Relaxed structures from a DFT study of these cases:
- Cu on Ga's site with added H near the interface of amorphous Al2O3 on amorphous InGaZnO4
- Cu on Ga's site near the interface of amorphous Al2O3 on amorphous InGaZnO4

They can include metastable forms and reference structures, such as a clean host or a free molecule. Learned potentials proposed many of the starting structures, and made any amorphous part.

A periodic cell (Al52CuGa19HIn20O158Zn20, charge +1), relaxed in r2SCAN:
271
Lattice="11 0 0 0 11 0 0 0 25.6374" pbc="T T T"
O 7.574 9.488 0.216
O 0.275 9.919 0.236
Ga 8.3 3.753 0.306
In 2.574 3.95 0.497
Zn 6.951 0.257 0.696
Zn 3.549 0.544 0.68
O 5.708 7.188 0.654
In 9.41 9.096 1.04
Ga 5.692 5.303 1.074
O 8.976 5.325 1.09
In 3.584 7.522 1.077
O 1.394 7.726 1.131
O 5.844 3.233 1.176
In 10.953 6.147 1.161
O 3.838 5.391 1.318
O 9.077 2.66 1.607
Zn 10.98 2.894 1.629
O 3.335 9.831 1.618
O 0.404 0.972 1.738
O 3.084 2.201 1.653
Zn 1.458 9.65 1.838
O 0.929 4.466 2.171
O 5.821 0.296 2.368
O 9.621 7.55 2.521
O 8.775 10.614 2.452
Ga 5.782 2.129 2.577
O 6.395 5.561 2.865
Zn 8.442 5.818 2.939
Ga 10.349 0.317 3.076
O 4.305 7.709 3.083
Ga 2.831 2.026 3.446
Zn 8.84 2.891 3.5
O 0.376 9.739 3.482
In 4.25 9.893 3.515
O 1.023 6.72 3.673
O 7.144 2.119 3.833
O 4.583 2.701 3.9
Zn 4.985 4.711 3.965
Ga 1.314 4.886 3.957
Ga 10.71 7.988 3.952
In 7.357 10.929 4.118
O 2.891 0.384 4.228
O 9.371 4.559 4.25
Zn 2.848 7.124 4.209
In 6.03 7.332 4.295
O 1.633 3.028 4.374
O 10.098 1.481 4.482
O 3.198 5.208 4.548
O 6.008 9.396 4.481
O 7.928 6.905 4.999
Zn 1.547 10.175 5.038
O 2.908 8.824 5.089
Ga 5.729 2.451 5.491
O 6.175 4.261 5.544
O 8.741 10.086 5.482
Zn 0.09 2.987 5.637
O 10.649 8.152 5.749
O 6.558 0.901 5.925
O 0.839 4.944 5.891
In 8.312 5.009 5.96
O 5.054 6.84 6.135
In 2.766 4.057 6.33
In 9.755 0.568 6.479
O 4.145 2.399 6.595
In 8.666 8.253 6.575
Zn 0.311 6.587 6.735
O 0.81 10.768 6.742
In 3.813 8.293 6.895
Zn 2.729 0.946 6.991
O 9.706 2.663 7.018
O 1.486 2.544 7.146
O 4.098 10.41 7.221
Zn 5.704 5.415 7.336
O 9.432 6.329 7.376
O 1.717 7.732 7.643
In 6.361 10.821 7.636
O 7.449 4.494 7.804
O 7.037 8.807 7.787
Ga 0.807 9.343 7.945
O 3.955 4.569 8.024
O 8.422 0.451 8.136
In 8.08 2.594 8.517
Ga 4.383 2.679 8.541
O 6.076 1.934 8.619
O 10.098 9.105 8.639
In 0.249 3.048 8.769
O 3.287 1.173 9.046
Zn 8.621 5.527 9.015
O 4.145 8.35 8.991
Ga 3.854 10.261 9.115
O 5.814 6.075 9.343
O 1.95 9.8 9.412
O 10.938 1.139 9.55
O 9.47 3.824 9.647
In 6.226 8.109 9.588
Zn 2.259 7.698 9.678
O 5.648 10.463 9.699
Ga 4.236 5.282 9.811
O 1.708 3.859 10.014
In 9.344 10.943 9.981
Zn 1.657 0.607 10.101
Ga 9.951 7.943 10.131
O 8.309 7.064 10.19
O 4.474 3.462 10.327
O 0.445 6.968 10.375
Zn 6.114 1.269 10.507
O 8.064 1.533 10.58
O 3.087 6.331 10.748
Ga 2.913 3.043 11.27
O 9.722 9.393 11.317
In 1.156 5.321 11.507
O 2.23 1.411 11.725
In 9.213 2.843 11.73
O 5.986 8.643 11.69
Zn 7.698 6.314 11.945
O 3.476 9.301 11.962
O 5.269 1.249 12.218
Cu 4.497 7.746 12.202
O 10.969 3.709 12.266
O 8.126 4.542 12.377
Zn 5.106 10.371 12.42
O 2.919 4.318 12.58
O 10.146 1.061 12.755
O 5.714 6.495 12.752
Ga 0.959 1.277 13.043
Ga 9.763 8.979 13.12
H 2.753 6.39 13.2
O 8.333 7.747 13.228
Ga 2.209 9.16 13.313
Zn 4.517 4.925 13.359
O 3.181 7.235 13.423
O 0.529 8.288 13.427
O 0.683 5.646 13.616
Ga 5.989 2.041 13.675
O 7.839 2.196 13.758
Ga 6.626 8.18 13.766
O 1.56 10.776 13.936
O 5.931 3.84 13.989
Al 0.117 4.03 14.062
Al 7.8 4.091 14.055
O 6.23 9.999 14.055
O 1.042 2.54 14.316
O 9.52 9.937 14.64
Al 0.622 6.992 14.674
In 9.336 1.055 14.787
O 9.477 3.86 14.828
O 3.12 9.152 15.023
O 7.474 5.596 15.052
O 5.344 1.403 15.326
O 5.697 7.582 15.344
O 4.129 5.686 15.352
Al 3.672 7.485 15.456
Al 6.194 10.854 15.621
O 1.991 6.77 15.721
O 10.207 7.226 15.652
Al 2.01 10.406 15.681
O 3.105 3.383 15.843
Al 5.833 5.679 15.857
Al 1.438 2.514 16.068
O 0.701 4.274 16.057
Al 2.478 5.029 16.086
Al 8.642 6.485 16.093
Al 9.84 8.974 16.121
O 7.816 0.288 16.193
O 2.276 0.99 16.3
O 10.557 1.877 16.432
Al 4.624 2.717 16.396
O 8.187 8.24 16.379
O 0.513 9.631 16.361
Al 9.838 3.572 16.654
O 5.768 4.069 16.76
O 5.529 9.742 16.811
Al 6.525 8.211 16.967
O 8.094 2.784 17.22
O 8.939 5.123 17.208
O 3.94 7.659 17.338
O 6.669 6.363 17.398
Al 7.294 4.291 17.635
O 2.747 10.136 17.644
Al 7.9 1.125 17.753
O 4.326 1.901 17.915
O 2.528 5.209 17.859
Al 4.211 9.306 17.891
Al 2.653 1.051 18.139
O 1.554 2.574 18.05
Al 0.999 9.572 18.078
Al 2.726 6.859 18.386
O 10.336 3.499 18.487
O 10.178 9.085 18.511
Al 10.901 1.778 18.64
Al 1.167 4.295 18.648
O 1.377 7.946 18.586
O 6.505 0.514 18.657
O 9.34 0.79 18.723
O 6.744 8.485 18.737
O 0.897 0.196 18.816
O 0.128 5.739 18.887
Al 9.468 5.031 19.216
Al 7.211 6.765 19.168
O 7.48 4.715 19.345
O 8.95 6.823 19.332
Al 10.696 7.427 19.278
Al 5.135 1.495 19.472
Al 9.48 10.287 19.643
O 4.557 9.334 19.656
Al 6.392 9.958 19.814
O 3.352 0.87 19.876
O 3.467 6.726 19.978
O 0.456 1.907 20.437
O 1.884 4.235 20.351
O 5.956 6.372 20.364
O 5.992 2.788 20.458
O 8.006 10.169 20.521
Al 0.985 0.191 20.712
Al 6.159 4.606 20.799
Al 4.858 7.749 20.771
O 2.076 9.753 20.847
O 5.574 0.34 20.888
O 9.782 4.698 20.945
O 0.112 7.471 21.005
Al 3.765 10.465 20.964
Al 2.955 5.459 21.086
O 10.459 10.351 21.065
Al 1.298 2.988 21.482
O 6.216 8.768 21.471
O 4.386 4.558 21.648
Al 6.604 1.65 21.826
Al 0.063 5.777 21.82
Al 1.67 8.17 21.779
O 3.62 8.252 22.018
O 1.83 6.278 22.17
Al 7.601 9.612 22.152
O 8.27 2.335 22.251
O 7.194 4.847 22.307
Al 8.877 4.186 22.392
O 1.002 0.47 22.526
O 2.695 2.447 22.499
O 0.444 3.972 22.641
O 3.873 10.933 22.77
Al 4.146 3.355 22.925
Al 10.614 10.239 22.865
O 6.995 0.1 23.018
O 9.074 9.075 22.994
O 5.613 2.384 23.135
O 9.79 5.934 23.093
Al 2.469 0.849 23.311
O 0.776 8.861 23.275
O 5.033 6.443 23.595
Al 4.153 7.914 23.643
Al 6.585 5.759 23.71
Al 9.286 7.458 23.766
Al 5.356 10.835 23.756
Al 8.704 1.718 23.874
O 10.004 0.532 24.183
O 9.316 3.539 24.206
O 7.586 7.166 24.194
Al 0.102 3.941 24.334
O 5.366 9.127 24.256
O 4.06 3.471 24.691
O 2.836 8.058 24.773
O 2.147 0.533 24.971
Al 5.716 2.644 25.028
Al 1.05 8.4 25.013
O 6.696 4.609 25.098
O 5.201 0.811 25.246
O 7.505 1.955 25.185
O 1 5.156 25.213
O 10.274 7.665 25.229
Al 6.565 8.224 25.202
O 0.59 2.581 25.344
Al 0.441 0.749 25.501

A periodic cell (Al52CuGa19HIn20O158Zn20, charge +1), relaxed in r2SCAN:
271
Lattice="11 0 0 0 11 0 0 0 25.6374" pbc="T T T"
O 7.569 9.486 0.22
O 0.269 9.917 0.231
Ga 8.297 3.74 0.299
In 2.57 3.947 0.5
Zn 6.931 0.249 0.687
Zn 3.537 0.549 0.676
O 5.71 7.188 0.656
In 9.407 9.098 1.033
Ga 5.69 5.301 1.065
O 8.982 5.313 1.071
In 10.955 6.144 1.142
In 3.586 7.524 1.069
O 1.396 7.727 1.124
O 5.835 3.228 1.173
O 3.837 5.392 1.316
O 9.07 2.653 1.609
Zn 10.973 2.889 1.623
O 3.333 9.847 1.633
O 0.397 0.967 1.734
O 3.069 2.193 1.662
Zn 1.458 9.653 1.824
O 0.928 4.461 2.159
O 5.828 0.289 2.376
O 9.624 7.54 2.5
O 8.784 10.596 2.473
Ga 5.794 2.122 2.571
O 6.406 5.556 2.854
Zn 8.453 5.803 2.915
Ga 10.357 0.312 3.083
O 4.32 7.719 3.07
Ga 2.837 2.018 3.457
Zn 8.857 2.878 3.506
O 0.387 9.733 3.473
In 4.253 9.904 3.525
O 1.036 6.718 3.652
O 7.153 2.119 3.831
O 4.594 2.697 3.887
Ga 1.318 4.887 3.94
Ga 10.717 7.979 3.922
Zn 4.997 4.704 3.957
In 7.372 10.924 4.129
O 9.395 4.558 4.23
Zn 2.863 7.118 4.181
O 2.887 0.392 4.289
In 6.054 7.33 4.262
O 1.639 3.036 4.371
O 10.117 1.471 4.494
O 3.21 5.21 4.529
O 6.015 9.392 4.488
O 7.955 6.916 4.977
O 2.921 8.811 5.075
Zn 1.527 10.122 5.052
Ga 5.754 2.45 5.473
O 6.196 4.26 5.532
O 8.759 10.11 5.514
Zn 0.101 2.996 5.636
O 10.675 8.175 5.715
O 6.575 0.9 5.92
O 0.851 4.969 5.877
In 8.348 5.025 5.939
O 5.093 6.826 6.111
In 2.771 4.076 6.312
In 9.803 0.569 6.519
O 4.146 2.411 6.543
In 8.692 8.261 6.553
Zn 0.334 6.621 6.703
In 3.893 8.316 6.846
O 0.866 10.759 6.779
Zn 2.741 0.956 6.883
O 9.723 2.668 7.009
O 1.494 2.572 7.139
O 4.143 10.427 7.16
Zn 5.732 5.384 7.306
O 9.464 6.361 7.357
O 1.748 7.759 7.629
In 6.423 10.85 7.652
O 7.502 4.517 7.776
O 7.06 8.819 7.769
O 3.973 4.561 8.014
Ga 0.873 9.374 8.033
O 8.457 0.456 8.17
O 6.099 2 8.547
In 8.119 2.616 8.502
Ga 4.373 2.676 8.479
O 10.167 9.124 8.691
In 0.286 3.09 8.787
O 4.186 8.367 8.942
O 3.274 1.188 8.963
Zn 8.668 5.549 9.001
Ga 3.905 10.308 9.033
O 5.866 6.015 9.322
O 10.943 1.14 9.482
Zn 2.304 7.493 9.532
In 6.257 8.043 9.522
O 2.049 9.805 9.509
O 9.496 3.846 9.637
O 5.639 10.581 9.695
Ga 4.299 5.22 9.82
Zn 1.669 0.67 10.041
O 1.742 3.897 10.028
In 9.355 10.984 10.054
O 8.372 7.071 10.188
Ga 10.022 7.953 10.171
O 4.496 3.388 10.316
O 0.516 6.96 10.4
Zn 6.065 1.457 10.466
O 8.049 1.591 10.571
O 3.182 6.311 10.734
H 2.895 9.382 11.098
Ga 2.907 3.022 11.268
O 9.751 9.402 11.351
O 5.973 8.629 11.517
In 1.265 5.359 11.632
O 2.212 1.39 11.707
In 9.21 2.888 11.728
O 3.394 9.336 11.942
Zn 7.768 6.369 11.961
O 5.289 1.226 12.201
Cu 4.519 7.79 12.246
Zn 5.507 10.363 12.221
O 0 3.667 12.252
O 8.127 4.582 12.384
O 2.908 4.262 12.59
O 10.112 1.042 12.73
O 5.757 6.62 12.869
Ga 0.941 1.225 13.032
Ga 9.78 9.008 13.164
O 8.351 7.773 13.253
Zn 4.365 5.095 13.439
Ga 2.225 9.023 13.44
O 3.271 7.3 13.47
O 0.503 8.247 13.467
O 0.547 5.612 13.641
Ga 5.912 2.108 13.66
O 7.773 2.217 13.74
O 5.862 3.913 13.934
Ga 6.666 8.106 13.909
O 1.549 10.714 13.911
Al 7.749 4.105 14.047
O 6.246 9.936 14.041
Al 0.074 3.976 14.059
O 0.988 2.476 14.328
Al 0.576 6.945 14.7
O 9.522 9.959 14.684
In 9.292 1.086 14.781
O 9.434 3.798 14.833
O 7.464 5.609 15.066
O 3.124 9.192 15.123
O 5.307 1.405 15.301
O 4.117 5.679 15.407
Al 3.663 7.483 15.413
O 5.686 7.563 15.428
Al 6.161 10.848 15.589
O 1.977 6.76 15.701
O 10.193 7.226 15.721
Al 1.97 10.429 15.673
O 3.077 3.379 15.84
Al 5.821 5.669 15.893
Al 1.413 2.505 16.077
O 0.673 4.255 16.055
Al 2.455 5.027 16.09
Al 8.621 6.487 16.139
O 7.772 0.308 16.175
Al 9.832 8.982 16.174
O 2.267 0.992 16.308
Al 4.597 2.709 16.394
O 8.153 8.25 16.374
O 0.509 9.64 16.378
O 10.537 1.862 16.463
Al 9.816 3.555 16.665
O 5.763 4.05 16.762
O 5.524 9.752 16.817
Al 6.504 8.212 17.003
O 8.077 2.774 17.242
O 8.926 5.105 17.22
O 3.922 7.661 17.346
O 6.681 6.343 17.427
Al 7.28 4.278 17.657
O 2.735 10.161 17.703
Al 7.871 1.113 17.751
O 4.312 1.899 17.919
O 2.503 5.208 17.86
Al 4.191 9.31 17.881
O 1.54 2.567 18.059
Al 1.002 9.573 18.088
Al 2.641 1.049 18.15
Al 2.716 6.859 18.385
O 10.322 3.492 18.499
O 10.151 9.076 18.487
Al 10.875 1.768 18.633
O 1.36 7.941 18.59
O 6.486 0.507 18.669
O 9.312 0.777 18.721
Al 1.153 4.285 18.656
O 0.861 0.19 18.829
O 6.735 8.475 18.76
O 0.117 5.73 18.897
Al 9.459 5.02 19.222
Al 7.204 6.754 19.189
O 8.942 6.815 19.333
Al 10.685 7.419 19.274
O 7.47 4.706 19.365
Al 5.118 1.493 19.479
Al 9.465 10.277 19.639
O 4.548 9.335 19.657
Al 6.376 9.959 19.822
O 3.337 0.88 19.892
O 3.456 6.721 19.979
O 0.434 1.904 20.442
O 1.879 4.228 20.354
O 5.944 6.367 20.379
O 5.974 2.786 20.463
O 7.994 10.16 20.525
Al 0.964 0.189 20.714
Al 6.146 4.601 20.809
Al 4.845 7.75 20.767
O 2.061 9.752 20.848
O 5.562 0.339 20.899
O 9.77 4.695 20.951
O 0.097 7.469 21.003
Al 3.749 10.463 20.963
Al 2.945 5.455 21.088
O 10.444 10.338 21.063
Al 1.287 2.982 21.48
O 6.2 8.766 21.483
O 4.374 4.556 21.658
Al 6.592 1.647 21.823
Al 0.052 5.773 21.819
Al 1.658 8.166 21.773
O 3.607 8.248 22.016
O 8.257 2.33 22.248
O 1.817 6.277 22.168
Al 7.59 9.607 22.154
O 7.184 4.84 22.315
Al 8.866 4.178 22.394
O 0.984 0.463 22.529
O 2.682 2.44 22.503
O 0.438 3.969 22.638
O 3.859 10.924 22.773
Al 4.132 3.347 22.927
Al 10.6 10.23 22.862
O 6.994 0.1 23.024
O 9.063 9.07 22.998
O 5.6 2.376 23.137
O 9.785 5.926 23.1
Al 2.455 0.841 23.308
O 0.766 8.855 23.272
O 5.026 6.447 23.609
Al 4.149 7.919 23.638
Al 6.577 5.758 23.712
Al 9.281 7.452 23.765
Al 5.347 10.836 23.751
Al 8.688 1.704 23.867
O 9.99 0.523 24.185
O 9.309 3.528 24.202
O 7.582 7.162 24.195
Al 0.095 3.937 24.329
O 5.363 9.129 24.257
O 4.052 3.465 24.694
O 2.836 8.071 24.772
O 2.136 0.529 24.97
Al 5.708 2.641 25.027
Al 1.047 8.4 25.006
O 6.689 4.605 25.098
O 5.193 0.807 25.248
O 7.496 1.951 25.185
O 1.002 5.15 25.204
O 10.272 7.663 25.226
Al 6.561 8.222 25.199
O 0.58 2.578 25.341
Al 0.429 0.747 25.495

A periodic cell (Al52CuGa19HIn20O158Zn20, charge +1), relaxed in r2SCAN:
271
Lattice="11 0 0 0 11 0 0 0 25.6374" pbc="T T T"
O 7.575 9.482 0.215
O 0.273 9.911 0.237
Ga 8.305 3.741 0.297
In 2.577 3.943 0.499
Zn 6.942 0.249 0.675
Zn 3.543 0.533 0.667
O 5.712 7.191 0.657
In 9.41 9.085 1.038
Ga 5.698 5.303 1.057
O 8.99 5.31 1.079
In 3.586 7.516 1.068
O 1.396 7.718 1.129
O 5.839 3.222 1.169
In 10.962 6.137 1.155
O 3.845 5.383 1.322
O 3.079 2.187 1.648
O 9.077 2.645 1.598
Zn 10.979 2.884 1.619
O 3.336 9.826 1.616
O 0.409 0.963 1.737
Zn 1.46 9.642 1.833
O 0.936 4.449 2.168
O 5.829 0.277 2.359
O 9.625 7.539 2.518
O 8.789 10.598 2.457
Ga 5.789 2.11 2.56
O 6.408 5.555 2.844
Zn 8.455 5.803 2.922
Ga 10.361 0.302 3.077
O 4.31 7.702 3.071
Ga 2.834 2.006 3.439
Zn 8.851 2.871 3.491
O 0.384 9.723 3.483
In 4.256 9.88 3.509
O 1.028 6.704 3.666
O 7.153 2.103 3.818
O 4.588 2.682 3.881
Zn 4.979 4.696 3.918
Ga 10.718 7.973 3.949
Ga 1.304 4.871 3.955
In 7.369 10.912 4.104
O 2.896 0.368 4.232
O 9.414 4.54 4.217
Zn 2.858 7.104 4.192
In 6.053 7.321 4.255
O 1.646 3.012 4.381
O 10.11 1.462 4.488
O 3.201 5.189 4.532
O 6.019 9.382 4.471
O 7.947 6.879 4.983
Zn 1.554 10.148 5.038
O 2.909 8.797 5.084
Ga 5.745 2.441 5.462
O 6.195 4.249 5.482
O 8.749 10.066 5.478
Zn 0.122 2.953 5.648
O 10.665 8.135 5.749
O 6.577 0.894 5.912
O 0.848 4.935 5.893
In 8.39 4.99 5.938
O 5.065 6.835 6.083
In 2.781 4.043 6.311
In 9.772 0.539 6.478
O 4.154 2.376 6.567
In 8.677 8.225 6.559
Zn 0.328 6.578 6.751
O 0.833 10.75 6.75
In 3.828 8.27 6.88
Zn 2.724 0.925 6.98
O 9.741 2.638 7.026
O 1.514 2.553 7.175
Zn 5.772 5.384 7.187
O 4.093 10.384 7.205
O 9.44 6.314 7.381
In 6.382 10.803 7.607
O 7.486 4.431 7.731
O 1.734 7.71 7.677
O 7.061 8.793 7.769
O 4.045 4.563 7.967
Ga 0.846 9.337 7.971
O 8.447 0.426 8.134
Ga 4.392 2.637 8.501
In 8.099 2.564 8.517
O 6.09 1.939 8.612
O 10.15 9.09 8.682
In 0.218 3.045 8.772
O 3.292 1.161 9.024
Zn 8.537 5.525 9.014
O 4.165 8.306 8.973
Ga 3.867 10.238 9.1
O 6.034 6.077 9.226
O 1.986 9.795 9.439
O 10.972 1.123 9.546
In 6.266 8.137 9.589
O 5.655 10.466 9.631
O 9.435 3.815 9.678
Ga 4.507 5.236 9.686
Zn 2.327 7.686 9.718
O 1.583 4.023 10.011
In 9.378 10.925 9.992
Zn 1.698 0.609 10.129
O 8.429 7.039 10.24
Ga 10.033 7.955 10.19
O 4.435 3.46 10.29
Zn 6.099 1.238 10.486
O 0.569 7.002 10.463
O 8.052 1.483 10.565
O 3.458 6.361 10.687
Ga 2.813 3.188 11.198
O 9.791 9.407 11.357
H 3.157 5.756 11.451
In 0.783 5.27 11.603
O 6.098 8.704 11.607
O 2.178 1.558 11.706
In 9.097 2.785 11.793
O 3.543 9.333 11.938
Zn 7.772 6.383 12.013
O 5.243 1.244 12.182
O 10.899 3.554 12.341
Cu 4.623 7.859 12.294
O 2.829 4.601 12.391
O 8.15 4.58 12.409
Zn 5.208 10.363 12.411
O 10.092 1.005 12.793
O 5.835 6.609 12.855
Ga 0.918 1.274 13.028
Ga 9.822 9.05 13.185
O 8.411 7.79 13.3
Ga 2.308 9.065 13.324
O 3.342 7.287 13.441
O 0.56 8.283 13.438
Zn 4.364 5.17 13.457
Ga 5.881 2.112 13.633
O 0.322 5.624 13.637
O 7.746 2.215 13.704
O 1.588 10.75 13.838
O 5.823 3.919 13.902
Ga 6.7 8.166 13.871
Al 7.717 4.105 14.056
O 6.253 9.984 14.077
Al 0.017 3.966 14.161
O 1.007 2.501 14.345
Al 0.574 6.98 14.658
O 9.539 9.963 14.731
In 9.276 1.083 14.812
O 9.379 3.729 14.889
O 7.476 5.6 15.081
O 3.126 9.205 15.082
O 5.302 1.428 15.294
O 4.131 5.694 15.416
Al 3.666 7.503 15.377
O 5.714 7.583 15.409
O 1.984 6.739 15.624
Al 1.966 10.445 15.592
Al 6.158 10.879 15.615
O 10.232 7.247 15.739
O 3.079 3.394 15.83
Al 5.833 5.705 15.897
O 0.664 4.265 16.035
Al 1.42 2.509 16.093
Al 2.459 5.041 16.084
Al 8.659 6.496 16.115
O 7.766 0.348 16.197
Al 9.859 8.986 16.229
O 2.268 0.985 16.298
Al 4.604 2.732 16.389
O 8.176 8.239 16.396
O 0.55 9.651 16.36
O 10.543 1.865 16.497
Al 9.778 3.539 16.711
O 5.771 4.065 16.746
O 5.537 9.761 16.828
Al 6.521 8.22 16.994
O 8.93 5.125 17.23
O 8.069 2.799 17.292
O 3.906 7.674 17.325
O 6.659 6.348 17.445
Al 7.269 4.32 17.663
O 2.769 10.183 17.737
Al 7.868 1.133 17.781
O 2.492 5.225 17.85
O 4.321 1.917 17.913
Al 4.207 9.31 17.885
Al 2.658 1.051 18.142
O 1.554 2.577 18.052
Al 1.045 9.593 18.064
Al 2.72 6.871 18.382
O 10.151 9.089 18.434
O 10.332 3.503 18.513
Al 10.884 1.77 18.625
O 1.363 7.956 18.58
O 6.482 0.515 18.677
O 9.315 0.788 18.731
Al 1.154 4.294 18.662
O 0.864 0.194 18.824
O 6.737 8.486 18.759
O 0.12 5.742 18.898
Al 9.46 5.04 19.226
Al 7.207 6.771 19.196
O 8.948 6.837 19.342
Al 10.694 7.433 19.263
O 7.474 4.73 19.375
Al 5.12 1.509 19.48
Al 9.475 10.276 19.623
O 4.557 9.338 19.666
Al 6.381 9.965 19.825
O 3.347 0.9 19.892
O 3.462 6.727 19.973
O 0.445 1.908 20.436
O 1.886 4.233 20.353
O 5.95 6.382 20.392
O 5.982 2.799 20.462
O 8.005 10.159 20.517
Al 0.97 0.191 20.706
Al 6.153 4.614 20.813
Al 4.848 7.761 20.772
O 2.075 9.761 20.849
O 5.568 0.35 20.902
O 9.776 4.706 20.951
O 0.108 7.482 20.994
O 10.456 10.327 21.049
Al 3.758 10.481 20.956
Al 2.95 5.463 21.086
Al 1.292 2.985 21.478
O 6.205 8.778 21.489
O 4.378 4.563 21.658
Al 6.599 1.657 21.822
Al 0.055 5.784 21.814
Al 1.667 8.173 21.773
O 3.608 8.238 22.021
O 8.266 2.334 22.246
O 1.817 6.279 22.165
Al 7.601 9.613 22.151
O 7.193 4.843 22.318
Al 8.877 4.183 22.395
O 0.985 0.466 22.522
O 2.686 2.443 22.504
O 0.438 3.968 22.637
O 3.863 10.927 22.768
Al 4.136 3.351 22.925
Al 10.607 10.229 22.855
O 7.003 0.104 23.023
O 9.072 9.072 22.994
O 5.607 2.382 23.134
O 9.792 5.934 23.097
Al 2.456 0.84 23.304
O 0.772 8.857 23.273
O 5.031 6.443 23.619
Al 4.15 7.913 23.643
Al 6.585 5.76 23.714
Al 5.353 10.833 23.743
Al 9.286 7.456 23.766
Al 8.694 1.702 23.864
O 9.995 0.52 24.182
O 9.315 3.53 24.203
O 7.587 7.166 24.196
Al 0.102 3.932 24.329
O 5.362 9.129 24.257
O 4.058 3.468 24.692
O 2.834 8.059 24.772
O 2.139 0.521 24.964
Al 5.711 2.637 25.024
Al 1.048 8.397 25.009
O 6.699 4.609 25.101
O 5.197 0.805 25.239
O 7.5 1.95 25.179
O 1.006 5.144 25.211
O 10.276 7.659 25.229
Al 6.562 8.223 25.197
O 0.585 2.571 25.34
Al 0.434 0.74 25.495
